Relaxed structures from a DFT study of these cases:
- bulk wurtzite Al0.67Sc0.33N; ordered alloy with zigzag chains of the rarer cation, stress-free
- bulk fcc Pt; stress-free
- a shorted capacitor of wurtzite Al0.67Sc0.33N (0001) between Pt(111) electrodes; 8 cation planes thick, ordered alloy with zigzag chains of the rarer cation, fcc Pt strained to fit the film, abrupt single-domain model

They can include metastable forms, forms that only their symmetry keeps from distorting, and reference structures, such as a clean host or a free molecule. Many lattices were held, and may come from another functional. Learned potentials proposed many of the starting structures, and made any amorphous part.

A periodic stack of film and electrode (14 Al, 3 Mg, 24 N, 20 Pt and 7 Sc atoms), relaxed in r2SCAN+rVV10 with its third lattice vector free:
68
Lattice="5.6364 0 0 -2.8182 4.9051 0 -2.8455 1.5962 31.7802" pbc="T T T"
Al 2.818 1.671 -0.003
Al -0.001 3.234 0.002
N 2.892 1.783 1.883
N 0.074 3.125 1.885
N 2.662 4.907 1.988
Al -0.958 1.665 2.447
Al 1.863 3.242 2.446
Sc -0.903 4.908 2.356
N -1.029 1.767 4.336
N 1.794 3.139 4.336
N -0.813 4.908 4.532
Al 2.825 1.683 4.92
Al 0.007 3.225 4.908
Sc -2.89 4.907 4.872
N 2.906 1.782 6.809
N 0.087 3.125 6.787
N -2.961 4.905 7.059
Sc -0.854 4.898 7.324
Al -0.953 1.704 7.409
Al 1.849 3.209 7.409
N -1.033 1.819 9.285
N 1.754 3.101 9.286
N -0.777 4.899 9.514
Sc -2.906 4.904 9.701
Al 2.834 1.695 9.87
Al 0.01 3.22 9.952
N 2.912 1.814 11.728
N -3.01 4.91 11.809
N 0.081 3.119 11.901
Sc -0.948 4.982 12.168
Al -0.995 1.6 12.361
Al 1.94 3.256 12.359
N 1.844 3.122 14.248
Al 0.014 3.246 14.222
N -1.013 1.728 14.251
N -0.782 4.898 14.261
Al 2.832 1.621 14.939
Sc -2.811 4.884 14.961
N 2.834 1.632 16.76
N -2.811 4.891 16.955
Mg -0.969 5.061 17.631
Mg -1.043 1.494 17.657
Mg 2.093 3.215 17.68
N -0.053 3.277 18.816
Pt 1.355 2.417 20.081
Pt -1.501 2.471 20.081
Pt -2.87 4.911 20.117
Pt -0.025 4.93 20.092
Pt 2.76 1.636 22.275
Pt -0.072 1.624 22.413
Pt -1.468 4.097 22.416
Pt 1.369 4.082 22.41
Pt -2.872 3.275 24.638
Pt -0.054 3.267 24.595
Pt -4.285 5.727 24.634
Pt -1.458 5.724 24.622
Pt 1.3 2.436 26.814
Pt -1.44 2.501 26.843
Pt -0.017 4.851 26.817
Pt -2.871 4.918 26.935
Pt 2.748 1.609 28.868
Pt 1.445 3.924 29.18
Pt -1.38 4.192 29.185
Pt -0.242 1.563 29.276
N 1.714 3.446 31.202
N -1.101 4.651 31.206
N -0.75 1.598 31.401
Sc 2.733 1.597 31.522

A periodic stack of film and electrode (14 Al, 3 Mg, 24 N, 20 Pt and 7 Sc atoms), relaxed in r2SCAN+rVV10 with its third lattice vector free:
68
Lattice="5.6364 0 0 -2.8182 4.9051 0 1.1249 1.6777 31.4006" pbc="T T T"
Mg 5.525 0.011 0.039
N 2.957 1.799 1.871
N 0.135 3.11 1.871
N 2.687 4.908 2.117
Sc -0.839 4.908 2.379
Al 4.717 1.691 2.503
Al 1.899 3.219 2.5
N 4.637 1.789 4.384
N 1.819 3.118 4.381
N -0.759 4.906 4.544
Sc 2.784 4.906 4.861
Al 2.86 1.678 4.973
Al 0.042 3.228 4.972
N 2.931 1.778 6.855
N 0.113 3.128 6.854
N 2.703 4.905 7.04
Al 4.712 1.681 7.446
Al 1.893 3.225 7.446
Sc -0.848 4.905 7.368
N 4.634 1.783 9.328
N 1.816 3.123 9.328
N -0.77 4.906 9.54
Sc 2.773 4.906 9.839
Al 2.859 1.686 9.931
Al 0.04 3.22 9.932
N 2.938 1.789 11.812
N 0.12 3.118 11.813
N 2.696 4.906 12.008
Sc -0.844 4.906 12.298
Al 4.712 1.682 12.416
Al 1.895 3.225 12.417
N 4.638 1.782 14.297
N 1.822 3.125 14.3
N -0.764 4.906 14.459
Sc 2.792 4.908 14.792
Al 2.857 1.673 14.89
Al 0.038 3.233 14.887
N 2.928 1.773 16.773
N 0.111 3.13 16.769
N 2.684 4.908 16.971
Al 4.707 1.685 17.395
Al 1.891 3.225 17.384
Sc -0.849 4.901 17.388
Pt 2.972 4.981 19.746
Pt 1.577 2.531 19.781
Pt 4.397 2.517 19.768
Pt 0.174 4.973 19.856
Pt 2.975 1.707 22.082
Pt 5.787 1.691 22.074
Pt 1.579 4.145 22.099
Pt 4.373 4.154 22.077
Pt 0.147 3.33 24.286
Pt 2.979 3.336 24.328
Pt -1.269 5.789 24.328
Pt 1.559 5.78 24.336
Pt 1.542 2.516 26.532
Pt 4.387 2.52 26.545
Pt 0.152 4.95 26.529
Pt 2.968 4.967 26.612
Pt 2.953 1.686 28.821
Pt 5.742 1.671 28.836
Pt 1.604 4.107 28.817
Pt 4.386 4.189 28.814
N 0.152 3.308 30.103
N 2.968 4.984 30.191
N 2.915 1.69 30.876
Mg 3.899 3.36 31.281
Mg 1.074 4.922 31.281
